Relaxed structures: amorphous Si91Y9 oxide

A learned potential made each cell by melting and quenching, and DFT then relaxed it at 0 K.

A cell of the glass, with its volume free (O68Si31Y4), relaxed in r2SCAN+rVV10:
103
Lattice="11.3999 0 0 0 11.3999 0 0 0 11.3999" pbc="T T T"
Si 0.312 1.124 0.097
Si 10.854 8.491 0.286
O 1.06 2.551 0.408
O 1.103 8.691 0.382
O 3.534 9.484 0.415
O 1.415 11.343 0.418
O 11.149 4.901 0.499
Si 6.932 2.876 0.756
O 10.13 9.802 0.762
Si 2.064 9.968 0.898
Si 9.313 11.157 0.938
O 5.278 2.941 0.975
Si 5.276 4.579 1.007
O 10.409 0.93 1.117
O 6.957 4.6 1.131
Y 8.975 5.856 1.242
Y 1.288 6.378 1.322
O 10.658 7.302 1.363
O 7.632 2.076 1.955
O 4.435 5.385 2.099
O 8.372 11.028 2.226
O 2.177 9.954 2.515
O 7.962 7.083 2.669
O 1.51 5.009 2.786
O 3.08 7.518 2.78
Si 7.714 0.851 3.051
Si 4.165 6.381 3.373
O 6.245 0.406 3.569
Si 2.479 8.834 3.628
O 5.552 7.006 3.824
O 2.946 3.106 4.049
Si 7.168 6.776 4.028
Si 2.173 4.522 4.147
O 8.633 1.262 4.311
O 7.51 5.18 4.323
O 1.044 8.462 4.281
O 3.354 5.617 4.534
O 3.547 9.174 4.795
Si 5.744 0.785 5.081
O 4.157 0.998 5.054
O 10.002 5.649 5.134
O 1.012 4.358 5.262
Si 3.107 2.179 5.363
O 6.523 2.158 5.488
Si 8.56 4.97 5.549
O 7.514 7.459 5.472
O 1.67 1.506 5.638
Si 8.153 1.993 5.711
O 8.89 3.422 5.716
Si 0.662 8.284 5.876
Si 11.382 5.382 5.963
O 6.159 11.041 6.129
O 0.82 6.724 6.164
O 10.638 8.796 6.332
O 8.586 10.187 6.292
O 11.134 11.313 6.275
Si 3.378 9.107 6.427
O 3.614 3.098 6.612
O 1.795 9.048 6.73
Si 0.752 1.01 6.867
Si 10.085 10.219 6.925
O 7.923 5.521 6.95
O 4.092 7.796 7.029
O 8.447 1.271 7.074
Si 7.374 7.24 7.143
Si 7.189 10.26 7.086
O 3.885 10.428 7.157
O 10.96 4.857 7.406
O 6.655 8.765 7.365
O 11.276 2.218 7.498
O 1.8 0.483 7.997
Si 4.377 2.897 8.046
O 5.817 3.537 8.2
O 6.125 6.552 8.18
O 8.694 7.493 8.157
Si 3.331 0.071 8.256
O 4.369 1.294 8.291
Si 10.872 3.55 8.321
Si 4.662 7.252 8.441
O 9.977 10.492 8.483
O 7.242 10.877 8.67
O 9.367 3.384 8.851
Y 7.476 4.497 9.038
O 3.569 6.158 8.986
Y 9.162 1.071 9.074
O 3.412 3.531 9.232
O 0.508 3.834 9.52
O 4.678 8.377 9.617
Si 8.843 7.608 9.744
O 3.423 10.73 9.678
Si 3.493 4.922 10.01
O 11.074 1.133 10.063
O 10.367 7.989 10.231
Si 7.289 10.253 10.181
O 7.842 8.758 10.331
O 8.428 6.21 10.503
Si 4.39 9.722 10.461
O 7.522 2.768 10.693
O 4.832 5.119 10.943
O 5.827 10.366 10.853
O 8.328 11.277 10.991
Si 0.777 3.965 11.08
O 2.196 4.956 11.074
